Relaxed structures: SiSe2

In SiSe2, one Se atom in 16 (site 2 of 4) was replaced by Sb, I or Bi. All runs used one cell of 24 atoms, in which the atoms and the lattice relaxed.

SiSe2 (P21/c), relaxed in HSE06+D3(BJ):
{"group": "P2_1/c", "cell": {"a": 6.176, "b": 16.527, "c": 6.099, "beta": 100.94}, "sites": [["Se", "4e", 0.0072, 0.1832, 0.251], ["Se", "4e", 0.0092, 0.051, 0.7518], ["Se", "4e", 0.4928, 0.6886, 0.7531], ["Se", "4e", 0.4965, 0.0763, 0.2519], ["Si", "4e", 0.1272, 0.0647, 0.1259], ["Si", "4e", 0.3766, 0.1955, 0.3728]]}

Sb substituting for Se (site 2 of 4) in SiSe2 (P21/c), 1 in 16, spin-polarized, relaxed in r2SCAN+D3(BJ):
24
Lattice="-1.0884 -0.0504 6.0861 6.4568 0.0501 -0.0574 0.135 16.9152 -0.1149" pbc="T T T"
Si 0.68 1.07 0.736
Si 4.107 11.863 0.665
Se 6.273 16.126 1.319
Se 2.84 1.275 1.444
Se 2.934 5.17 1.386
Se 3.231 9.854 1.372
Sb 0.112 11.628 1.405
Se -0.196 3.037 1.495
Se 3.136 13.793 1.475
Se -0.192 7.511 1.554
Si 1.973 3.261 2.171
Si 5.368 9.56 2.182
Si 3.492 13.674 3.717
Si 0.097 7.281 3.798
Se 2.393 3.199 4.417
Se 5.673 13.851 4.4
Se -0.758 5.295 4.549
Se 2.254 7.096 4.534
Se 5.508 9.227 4.465
Se 2.507 11.777 4.503
Se 2.666 15.667 4.468
Se -0.753 0.776 4.578
Si 1.41 5.094 5.226
Si 4.831 15.845 5.165

Sb substituting for Se (site 2 of 4) in SiSe2 (P21/c), 1 in 16, spin-polarized, relaxed in rVV10:
24
Lattice="-1.0897 -0.0609 6.1386 6.4048 0.0486 -0.0687 0.1291 17.0381 -0.1453" pbc="T T T"
Si 4.033 11.939 0.563
Si 0.693 1.079 0.753
Se 3.124 9.91 1.309
Se 6.212 16.218 1.3
Sb 0.118 11.735 1.356
Se 3.061 13.93 1.366
Se 2.89 1.279 1.478
Se -0.199 3.072 1.545
Se 2.97 5.251 1.472
Se -0.192 7.548 1.562
Si 2.007 3.291 2.245
Si 5.3 9.644 2.165
Si 3.398 13.745 3.643
Si 0.105 7.336 3.846
Se 2.411 11.796 4.417
Se 5.615 13.908 4.362
Se 2.555 15.763 4.437
Se 2.427 3.18 4.526
Se 5.431 9.315 4.499
Se -0.76 0.786 4.606
Se -0.766 5.321 4.629
Se 2.298 7.153 4.602
Si 4.756 15.937 5.156
Si 1.44 5.124 5.329

Sb substituting for Se (site 2 of 4) in SiSe2 (P21/c), 1 in 16, spin-polarized, relaxed in HSE06+D3(BJ):
24
Lattice="-1.0772 -0.0527 6.0118 6.3041 0.0382 -0.0722 0.1051 16.3622 -0.1295" pbc="T T T"
Si 3.917 11.463 0.541
Si 0.686 1.031 0.74
Se 3.055 9.489 1.322
Sb 0.063 11.307 1.297
Se 2.976 13.402 1.336
Se 6.081 15.533 1.273
Se 2.839 1.196 1.445
Se -0.177 2.976 1.537
Se 2.943 5.067 1.454
Se -0.187 7.236 1.536
Si 5.193 9.257 2.125
Si 1.984 3.161 2.217
Si 3.304 13.188 3.562
Si 0.108 7.053 3.772
Se 5.478 13.321 4.246
Se 2.311 11.299 4.325
Se 2.401 3.03 4.447
Se 5.357 8.98 4.405
Se 2.491 15.158 4.358
Se -0.74 0.78 4.513
Se 2.26 6.902 4.494
Se -0.736 5.09 4.562
Si 4.649 15.296 5.05
Si 1.426 4.924 5.236

I substituting for Se (site 2 of 4) in SiSe2 (P21/c), 1 in 16, relaxed in r2SCAN+D3(BJ):
24
Lattice="-0.9832 -0.0233 6.1426 6.5276 -0.05 0.0641 -0.1357 16.6805 -0.0893" pbc="T T T"
Si 0.607 1.053 0.748
Si 3.992 11.649 0.666
Se 2.96 5.095 1.348
Se 2.783 1.205 1.433
Se -0.208 3.04 1.538
Se 3.305 9.606 1.536
Se 5.945 15.814 1.489
Se -0.119 7.462 1.59
Se 2.982 13.529 1.616
I 0.118 11.452 1.691
Si 1.975 3.207 2.172
Si 5.379 9.298 2.393
Si 0.17 7.214 3.842
Si 3.287 13.392 3.867
Se 2.459 3.151 4.41
Se 2.33 7.044 4.544
Se -0.688 5.245 4.612
Se 5.613 9.037 4.646
Se 2.239 11.511 4.626
Se 2.457 15.394 4.616
Se -0.741 0.798 4.653
Se 5.434 13.553 4.667
Si 1.496 5.037 5.254
Si 4.601 15.55 5.388

I substituting for Se (site 2 of 4) in SiSe2 (P21/c), 1 in 16, relaxed in rVV10:
24
Lattice="-1.0466 -0.0103 6.1697 6.4208 -0.0282 -0.0202 -0.0746 17.0289 -0.0416" pbc="T T T"
Si 0.666 1.109 0.757
Si 3.716 11.864 0.768
Se 3.014 5.236 1.445
I -0.068 11.741 1.435
Se 2.87 1.271 1.481
Se -0.166 7.51 1.55
Se 5.995 16.165 1.454
Se -0.19 3.116 1.563
Se 2.945 9.805 1.555
Se 2.812 13.865 1.59
Si 2.023 3.298 2.247
Si 5.174 9.412 2.272
Si 0.169 7.343 3.847
Si 3.208 13.738 3.878
Se 2.471 3.199 4.526
Se 5.434 13.954 4.521
Se -0.752 0.882 4.64
Se 2.367 7.172 4.585
Se 5.551 9.247 4.581
Se 2.216 11.779 4.647
Se 2.357 15.761 4.637
Se -0.711 5.348 4.657
Si 1.503 5.147 5.337
Si 4.569 15.95 5.342

I substituting for Se (site 2 of 4) in SiSe2 (P21/c), 1 in 16, relaxed in HSE06+D3(BJ):
24
Lattice="-1.0058 -0.0222 6.0623 6.3651 -0.0421 0.0133 -0.1155 16.1621 -0.0833" pbc="T T T"
Si 3.851 11.288 0.51
Si 0.621 1.018 0.759
Se 2.788 1.14 1.444
Se 2.965 5.004 1.432
Se 3.13 9.288 1.426
Se 2.853 13.171 1.447
Se 5.81 15.277 1.438
Se -0.189 2.982 1.58
Se -0.114 7.21 1.568
I 0.051 11.165 1.612
Si 1.984 3.116 2.228
Si 5.188 9.033 2.299
Si 3.13 12.959 3.684
Si 0.168 7.001 3.814
Se 2.068 11.085 4.407
Se 2.449 2.991 4.454
Se 2.32 6.857 4.512
Se 5.439 8.825 4.546
Se 5.257 13.077 4.518
Se 2.305 14.937 4.476
Se -0.753 0.804 4.59
Se -0.685 5.054 4.617
Si 1.489 4.877 5.27
Si 4.434 15.057 5.263

Bi substituting for Se (site 2 of 4) in SiSe2 (P21/c), 1 in 16, spin-polarized, relaxed in r2SCAN+D3(BJ) (doubtful):
24
Lattice="-1.0898 -0.0627 6.0916 6.4818 0.0592 -0.0524 0.1572 16.944 -0.1421" pbc="T T T"
Si 4.182 11.907 0.634
Si 0.675 1.072 0.734
Se 3.308 9.895 1.34
Se 6.308 16.166 1.292
Se 2.834 1.271 1.438
Se 2.931 5.163 1.386
Bi 0.261 11.689 1.368
Se -0.203 3.033 1.5
Se 3.173 13.829 1.452
Se -0.193 7.499 1.562
Si 1.968 3.257 2.172
Si 5.438 9.584 2.189
Si 3.523 13.707 3.694
Si 0.084 7.265 3.805
Se 2.388 3.189 4.417
Se 5.708 13.884 4.371
Se 2.241 7.083 4.543
Se 5.513 9.218 4.475
Se 2.536 11.814 4.481
Se 2.7 15.699 4.451
Se -0.76 0.767 4.581
Se -0.77 5.278 4.557
Si 4.865 15.879 5.144
Si 1.4 5.08 5.231

Bi substituting for Se (site 2 of 4) in SiSe2 (P21/c), 1 in 16, spin-polarized, relaxed in rVV10:
24
Lattice="-1.1267 -0.0742 6.1434 6.4431 0.0614 -0.0991 0.1617 17.0416 -0.1746" pbc="T T T"
Si 4.113 11.97 0.482
Si 0.688 1.079 0.755
Se 3.204 9.938 1.223
Se 6.262 16.238 1.235
Bi 0.26 11.79 1.32
Se 3.097 13.956 1.29
Se 2.885 1.27 1.479
Se 2.975 5.236 1.485
Se -0.204 3.067 1.556
Se -0.199 7.524 1.571
Si 5.371 9.658 2.137
Si 2.004 3.28 2.257
Si 3.418 13.763 3.569
Si 0.075 7.306 3.856
Se 2.424 11.817 4.339
Se 5.638 13.921 4.287
Se 2.576 15.776 4.375
Se 2.414 3.161 4.539
Se 5.424 9.29 4.473
Se -0.796 0.777 4.61
Se -0.792 5.289 4.64
Se 2.268 7.127 4.62
Si 4.777 15.95 5.095
Si 1.413 5.099 5.344

Bi substituting for Se (site 2 of 4) in SiSe2 (P21/c), 1 in 16, spin-polarized, relaxed in HSE06+D3(BJ):
24
Lattice="-1.0919 -0.0624 6.015 6.3343 0.0469 -0.0805 0.1272 16.3627 -0.1509" pbc="T T T"
Si 3.987 11.48 0.493
Si 0.683 1.031 0.741
Se 6.117 15.545 1.238
Se 3.123 9.506 1.272
Bi 0.191 11.357 1.27
Se 3.017 13.417 1.294
Se 2.834 1.19 1.447
Se -0.182 2.971 1.545
Se 2.945 5.056 1.464
Se -0.188 7.215 1.543
Si 5.253 9.267 2.118
Si 1.98 3.153 2.226
Si 3.331 13.197 3.521
Si 0.088 7.028 3.78
Se 5.507 13.331 4.206
Se 2.331 11.312 4.282
Se 2.519 15.165 4.324
Se 5.353 8.955 4.402
Se -0.753 0.774 4.515
Se 2.392 3.015 4.456
Se 2.24 6.882 4.507
Se -0.752 5.063 4.572
Si 4.675 15.305 5.018
Si 1.41 4.905 5.249
